Relaxed surfaces of GeW2Ti12O32 (Fmmm)

Miller indices refer to the conventional cell with roughly a = 13.0 Å, b = 13.0 Å, c = 11.8 Å. A slab's termination, or an adsorbate's site, needn't be the most stable one. Unless it was free, the lattice is the bulk crystal's, which may come from another functional.

A (110) slab (5 Ge, 160 O, 60 Ti and 10 W atoms), relaxed in r2SCAN+rVV10 with the first 94 atoms held:
235
Lattice="9.2068 0 0 0 11.7515 0 0 0 37.3787" pbc="T T F"
O 8.405 1.469 14.336
O 3.74 4.274 14.268
O 8.412 4.406 14.329
O 8.412 7.345 14.329
O 3.74 7.477 14.268
O 8.405 10.282 14.336
O 3.842 1.45 14.369
O 3.842 10.301 14.369
Ti 0.11 0 15.233
Ge 4.713 0 15.233
Ti 0.11 2.938 15.233
W 4.713 3.169 15.233
Ti 0.11 5.876 15.233
W 4.713 8.582 15.233
Ti 0.11 8.814 15.233
O 1.021 1.469 16.131
O 5.584 1.45 16.097
O 1.014 4.406 16.137
O 1.014 7.345 16.137
O 1.021 10.282 16.131
O 5.584 10.301 16.097
O 5.687 4.274 16.199
O 5.687 7.477 16.199
O 3.381 0 16.577
O 7.909 0 16.627
O 3.351 2.95 16.606
O 7.93 2.938 16.631
O 3.351 8.802 16.606
O 7.93 8.814 16.631
O 3.236 5.876 16.722
O 7.934 5.876 16.651
Ti 2.421 1.405 17.543
Ti 6.953 1.465 17.455
Ti 2.438 4.47 17.526
Ti 2.438 7.281 17.526
Ti 2.421 10.346 17.543
Ti 6.953 10.286 17.455
Ti 7.113 4.41 17.614
Ti 7.113 7.341 17.614
O 1.623 0 18.348
O 6.133 0 18.418
O 6.136 2.938 18.439
O 6.157 5.876 18.442
O 6.136 8.814 18.439
O 1.508 2.926 18.464
O 1.479 5.876 18.493
O 1.508 8.825 18.464
O 3.845 1.469 18.932
O 8.38 1.602 18.871
O 3.838 4.406 18.939
O 3.838 7.345 18.939
O 8.38 10.15 18.871
O 3.845 10.282 18.932
O 8.482 4.425 18.973
O 8.482 7.326 18.973
Ti 4.75 0 19.836
W 0.146 2.706 19.836
Ti 4.75 2.938 19.836
Ge 0.146 5.876 19.836
Ti 4.75 5.876 19.836
Ti 4.75 8.814 19.836
W 0.146 9.045 19.836
O 5.654 1.469 20.741
O 1.017 4.425 20.7
O 5.661 4.406 20.734
O 1.017 7.326 20.7
O 5.661 7.345 20.734
O 5.654 10.282 20.741
O 1.12 1.602 20.802
O 1.12 10.15 20.802
O 3.363 2.938 21.234
O 7.991 2.926 21.209
O 3.343 5.876 21.23
O 8.021 5.876 21.18
O 3.363 8.814 21.234
O 7.991 8.825 21.209
O 3.367 0 21.255
O 7.876 0 21.325
Ti 7.078 1.405 22.129
Ti 2.386 4.41 22.059
Ti 7.061 4.47 22.147
Ti 2.386 7.341 22.059
Ti 7.061 7.281 22.147
Ti 7.078 10.346 22.129
Ti 2.546 1.465 22.217
Ti 2.546 10.286 22.217
O 1.59 0 23.046
O 1.57 2.938 23.042
O 1.566 5.876 23.021
O 6.263 5.876 22.951
O 1.57 8.814 23.042
O 6.119 0 23.096
O 6.148 2.95 23.067
O 6.148 8.802 23.067
O 7.427 0 7.3
O 2.831 2.961 7.331
O 7.53 2.956 7.343
O 2.831 8.79 7.331
O 7.53 8.795 7.343
O 2.975 5.876 7.409
O 7.583 5.876 7.397
O 3.615 0 7.478
Ti 2.642 1.359 8.245
Ti 2.642 10.392 8.245
Ti 7.013 1.484 8.294
Ti 7.013 10.268 8.294
Ti 2.463 4.418 8.383
Ti 7.08 4.414 8.377
Ti 2.463 7.333 8.383
Ti 7.08 7.338 8.377
O 1.408 0 8.522
O 5.862 2.928 9.132
O 5.862 8.823 9.132
O 5.929 0 9.229
O 1.281 5.876 9.19
O 5.897 5.876 9.16
O 1.309 2.974 9.26
O 1.309 8.778 9.26
O 8.262 1.582 9.65
O 8.262 10.169 9.65
O 3.701 4.408 9.743
O 8.312 4.435 9.746
O 3.701 7.344 9.743
O 8.312 7.317 9.746
O 3.671 1.46 9.801
O 3.671 10.292 9.801
Ti 4.744 0 10.624
W 0.113 2.699 10.622
Ti 4.712 2.927 10.615
Ge 0.061 5.876 10.574
Ti 4.743 5.876 10.619
Ti 4.712 8.825 10.615
W 0.113 9.053 10.622
O 5.571 1.49 11.535
O 0.897 4.408 11.47
O 5.58 4.402 11.505
O 0.897 7.343 11.47
O 5.58 7.349 11.505
O 5.571 10.262 11.535
O 1.037 1.564 11.573
O 1.037 10.188 11.573
O 3.259 2.946 12.037
O 7.902 2.923 11.998
O 3.232 5.876 12.02
O 7.947 5.876 11.957
O 3.259 8.806 12.037
O 7.902 8.829 11.998
O 3.289 0 12.095
O 7.792 0 12.109
Ti 2.315 4.409 12.844
Ti 2.315 7.342 12.844
Ti 7.027 1.413 12.937
Ti 7.018 4.468 12.947
Ti 7.018 7.284 12.947
Ti 7.027 10.339 12.937
Ti 2.489 1.46 13.014
Ti 2.489 10.291 13.014
O 6.19 5.876 13.724
O 1.471 2.938 13.832
O 1.468 5.876 13.814
O 1.471 8.813 13.832
O 1.5 0 13.851
O 6.044 0 13.888
O 6.074 2.954 13.858
O 6.074 8.798 13.858
O 3.799 4.225 23.47
O 8.464 4.401 23.532
O 8.464 7.351 23.532
O 3.799 7.527 23.47
O 3.918 1.428 23.593
O 8.446 1.461 23.56
O 3.918 10.324 23.593
O 8.446 10.29 23.56
Ti 0.183 2.932 24.414
W 4.789 3.121 24.433
Ti 0.21 5.876 24.437
W 4.789 8.63 24.433
Ti 0.183 8.82 24.414
Ti 0.215 0 24.46
Ge 4.85 0 24.49
O 1.072 1.481 25.304
O 5.68 1.457 25.344
O 1.05 4.405 25.327
O 1.05 7.346 25.327
O 1.072 10.271 25.304
O 5.68 10.294 25.344
O 5.727 4.279 25.376
O 5.727 7.473 25.376
O 3.463 0 25.806
O 3.396 2.95 25.818
O 7.953 5.876 25.847
O 3.396 8.802 25.818
O 7.993 2.926 25.9
O 3.335 5.876 25.925
O 7.993 8.825 25.9
O 8.03 0 25.987
Ti 2.557 4.465 26.721
Ti 2.557 7.286 26.721
Ti 2.528 1.375 26.777
Ti 7.136 1.478 26.812
Ti 7.135 4.416 26.752
Ti 7.135 7.335 26.752
Ti 7.136 10.273 26.812
Ti 2.528 10.377 26.777
O 1.586 0 27.478
O 1.503 2.91 27.648
O 6.076 2.966 27.624
O 1.456 5.876 27.606
O 6.076 5.876 27.588
O 1.503 8.842 27.648
O 6.076 8.786 27.624
O 6.176 0 27.708
O 3.728 1.466 28.189
O 3.667 4.389 28.221
O 8.314 4.499 28.208
O 8.314 7.252 28.208
O 3.667 7.362 28.221
O 3.728 10.285 28.189
O 8.233 1.792 28.355
O 8.233 9.96 28.355
Ge 0.179 5.876 28.874
Ti 4.87 2.944 29.003
Ti 4.87 5.876 28.987
Ti 4.87 8.808 29.003
Ti 4.89 0 29.054
W 0.351 2.862 29.059
W 0.351 8.89 29.059
O 5.345 1.482 30.015
O 5.381 4.423 29.97
O 0.703 4.497 29.953
O 0.703 7.255 29.953
O 5.381 7.329 29.97
O 5.345 10.27 30.015
O 1.033 1.835 30.225
O 1.033 9.916 30.225
